Relaxed point defects in Li3Na3BeS4 (P63mc)

Each is one defect in a periodic cell, named by the atoms that it adds and removes. Nearby atoms may have rearranged, and its site needn't be the most stable one. Unless it was free, the lattice is the bulk crystal's, which may come from another functional.

Al in place of one Be atom (AlBe5Li18Na18S24, charge +1), relaxed in r2SCAN:
66
Lattice="8.0767 0 -6.7027 -4.0383 6.9946 -6.7027 4.0383 6.9946 6.7027" pbc="T T T"
Li 2.246 5.956 -9.889
Li 5.819 5.967 -9.898
Li 4.042 8.983 -9.815
S 4.029 4.43 -9.033
S 1.828 8.265 -9.024
S 6.259 8.278 -9.027
Na 6.368 3.683 -7.677
Na 0.027 6.576 -7.635
Na 5.748 10.707 -7.589
Li 6.241 1 -6.562
Li 3.973 4.895 -6.572
Li -2.185 7.988 -6.572
Li 5.824 8.086 -6.562
Li 2.274 8.003 -6.517
Li 8.088 11.957 -6.517
S 4.033 2.329 -6.266
S 0.008 9.323 -6.267
S 8.076 9.335 -6.266
S 8.081 2.5 -5.689
S -1.811 5.724 -5.675
S 1.823 5.703 -5.675
S 6.202 5.743 -5.688
S 4.049 9.554 -5.683
S 5.858 12.717 -5.682
Be 0.001 4.664 -5.07
Al 8.079 4.664 -5.069
Be 4.039 11.659 -5.077
Na 2.35 3.292 -4.278
Na 0.012 7.385 -4.278
Na 1.691 10.296 -4.272
Na 6.391 10.305 -4.27
Na 5.61 3.23 -4.242
Na 8.069 7.521 -4.241
Li 2.26 5.966 -3.195
Li 4.034 9.065 -3.186
Li 5.761 5.997 -3.109
S 0.001 4.663 -2.9
S 4.039 11.658 -2.924
S 8.076 4.664 -2.83
S 2.225 1.275 -2.33
S 4.041 4.429 -2.325
S 1.821 8.285 -2.33
S 6.244 8.276 -2.32
S 9.893 8.276 -2.324
S 0.007 11.44 -2.321
Be 4.044 2.311 -1.719
Be 0.014 9.342 -1.718
Be 8.057 9.331 -1.718
Na 1.704 3.674 -0.974
Na 0.007 6.633 -0.974
Na 6.399 3.659 -0.886
Na 8.047 6.62 -0.885
Na 2.369 10.725 -0.933
Na 5.681 10.679 -0.932
Li 4.093 4.904 0.14
Li 2.253 8.104 0.131
Li 5.794 8.02 0.186
S 1.874 5.749 1.014
S 6.249 5.709 1.02
S 4.028 9.561 1.028
Na 8.072 7.378 2.433
Na 1.677 10.308 2.425
Na 2.479 3.242 2.461
Li 5.834 5.962 3.516
Li 4.037 9.049 3.507
Li 2.312 6.001 3.593

Al in place of one Be atom (AlBe5Li18Na18S24, charge -1), loosely relaxed in r2SCAN:
66
Lattice="8.0767 0 -6.7027 -4.0383 6.9946 -6.7027 4.0383 6.9946 6.7027" pbc="T T T"
Li 2.275 5.985 -9.929
Li 5.815 5.977 -9.913
Li 4.04 8.932 -9.825
S 4.033 4.447 -9.039
S 1.792 8.263 -8.989
S 6.286 8.269 -8.991
Na 5.706 10.705 -7.66
Na 6.416 3.731 -7.601
Na -0.007 6.575 -7.646
Li 6.28 0.957 -6.535
Li 3.951 4.99 -6.545
Li -2.275 7.927 -6.542
Li 2.254 8.016 -6.51
Li 5.759 8.055 -6.536
Li 8.087 11.932 -6.507
S 4.028 2.351 -6.245
S -0.017 9.31 -6.246
S 8.096 9.318 -6.245
S -1.815 5.682 -5.695
S 1.786 5.727 -5.7
S 4.018 9.588 -5.701
S 5.841 12.672 -5.704
S 8.065 2.04 -5.468
Al 8.085 4.668 -5.509
S 5.787 5.962 -5.467
Be -0.001 4.663 -5.104
Be 4.037 11.658 -5.099
Na 2.355 3.315 -4.267
Na 5.709 3.299 -4.259
Na -0.013 7.381 -4.266
Na 8.091 7.386 -4.26
Na 1.663 10.302 -4.283
Na 6.4 10.276 -4.281
Li 2.275 5.965 -3.22
Li 4.044 9.027 -3.223
Li 5.713 6.024 -3.123
S -0.002 4.664 -2.974
S 8.081 4.665 -3.038
S 4.039 11.654 -2.93
S 2.203 1.267 -2.333
S 4.016 4.408 -2.289
S 1.837 8.274 -2.335
S 6.26 8.302 -2.29
S 9.888 8.309 -2.283
S 0.029 11.408 -2.28
Be 4.017 2.32 -1.686
Be 0.018 9.313 -1.685
Be 8.078 9.347 -1.685
Na 6.422 3.693 -0.961
Na 8.066 6.583 -0.961
Na 1.645 3.694 -0.916
Na 0.029 6.575 -0.91
Na 2.385 10.698 -0.938
Na 5.701 10.706 -0.94
Li 4.112 4.972 0.163
Li 5.809 8.028 0.191
Li 2.353 8.068 0.156
S 6.301 5.717 0.997
S 4.063 9.585 0.999
S 2.328 6.008 1.263
Na 2.37 3.309 2.445
Na 8.087 7.397 2.422
Na 1.69 10.287 2.437
Li 5.783 5.977 3.468
Li 4.026 9.032 3.481
Li 2.38 6.038 3.598

Al in place of one Be atom (AlBe5Li18Na18S24, atomic moments summing to 0.4 μB), relaxed in r2SCAN:
66
Lattice="8.0767 0 -6.7027 -4.0383 6.9946 -6.7027 4.0383 6.9946 6.7027" pbc="T T T"
Li 2.259 5.967 -9.9
Li 5.824 5.968 -9.904
Li 4.04 8.963 -9.839
S 4.038 4.44 -9.032
S 1.807 8.263 -9.006
S 6.273 8.265 -9.005
Na 6.409 3.713 -7.637
Na 0.003 6.579 -7.635
Na 5.716 10.703 -7.642
Li 3.985 4.947 -6.551
Li -2.238 7.972 -6.551
Li 6.27 0.993 -6.541
Li 2.257 8.017 -6.52
Li 5.801 8.063 -6.542
Li 8.084 11.936 -6.519
S 4.041 2.345 -6.25
S -0.011 9.322 -6.249
S 8.087 9.319 -6.249
S -1.819 5.705 -5.691
S 1.814 5.717 -5.692
S 4.031 9.57 -5.695
S 5.852 12.699 -5.695
S 8.077 2.306 -5.566
S 6.032 5.84 -5.566
Al 8.079 4.665 -5.347
Be 0.001 4.663 -5.094
Be 4.038 11.659 -5.089
Na 2.352 3.303 -4.27
Na 0.001 7.38 -4.271
Na 1.677 10.298 -4.272
Na 6.397 10.292 -4.272
Na 5.663 3.272 -4.229
Na 8.082 7.449 -4.227
Li 2.258 5.961 -3.203
Li 4.038 9.051 -3.197
Li 5.741 6.009 -3.136
S 0 4.664 -2.955
S 8.078 4.663 -2.969
S 4.039 11.657 -2.927
S 2.211 1.275 -2.328
S 4.02 4.424 -2.302
S 1.828 8.273 -2.329
S 6.253 8.292 -2.305
S 9.899 8.296 -2.301
S 0.018 11.423 -2.303
Be 4.024 2.321 -1.697
Be 0.015 9.319 -1.697
Be 8.075 9.342 -1.697
Na 1.657 3.695 -0.936
Na 6.409 3.688 -0.94
Na 0.013 6.584 -0.936
Na 8.068 6.594 -0.94
Na 2.377 10.702 -0.933
Na 5.697 10.697 -0.933
Li 4.084 4.936 0.16
Li 5.814 8.027 0.181
Li 2.294 8.066 0.151
S 6.271 5.715 1.008
S 4.046 9.563 1.01
S 2.047 5.847 1.139
Na 8.08 7.39 2.431
Na 1.685 10.301 2.432
Na 2.414 3.27 2.474
Li 5.818 5.967 3.504
Li 4.034 9.054 3.5
Li 2.342 6.016 3.567
